Relaxed crystal structures

KNaMg2H6 (Fm-3m), relaxed in r2SCAN:
{"group": "Fm-3m", "cell": {"a": 7.813}, "sites": [["K", "4a", 0, 0, 0], ["Na", "4b", 0.5, 0.5, 0.5], ["Mg", "8c", 0.25, 0.25, 0.25], ["H", "24d", 0, 0.25, 0.25]]}

CsNaMg2H6 (Fm-3m), relaxed in r2SCAN:
{"group": "Fm-3m", "cell": {"a": 8.121}, "sites": [["Cs", "4a", 0, 0, 0], ["Na", "4b", 0.5, 0.5, 0.5], ["Mg", "8c", 0.25, 0.25, 0.25], ["H", "24d", 0, 0.25, 0.25]]}

RbNaMg2H6 (Fm-3m), relaxed in r2SCAN:
{"group": "Fm-3m", "cell": {"a": 7.938}, "sites": [["Rb", "4a", 0, 0, 0], ["Na", "4b", 0.5, 0.5, 0.5], ["Mg", "8c", 0.25, 0.25, 0.25], ["H", "24d", 0, 0.25, 0.25]]}

Na2MgZnH6 (P21/c), relaxed in r2SCAN:
{"group": "P2_1/n", "cell": {"a": 5.221, "b": 5.271, "c": 7.439, "beta": 89.86}, "sites": [["Na", "4e", 0.9951, 0.0259, 0.2499], ["Mg", "2b", 0.5, 0, 0], ["Zn", "2c", 0.5, 0, 0.5], ["H", "4e", 0.0669, 0.4843, 0.2427], ["H", "4e", 0.7194, 0.2954, 0.034], ["H", "4e", 0.7039, 0.2809, 0.4645]]}

Rb3NaMg4H12 (Im-3m), relaxed in r2SCAN:
{"group": "Im-3m", "cell": {"a": 8.071}, "sites": [["Na", "2a", 0, 0, 0], ["Rb", "6b", 0, 0.5, 0.5], ["Mg", "8c", 0.25, 0.25, 0.25], ["H", "24h", 0, 0.2471, 0.2471]]}
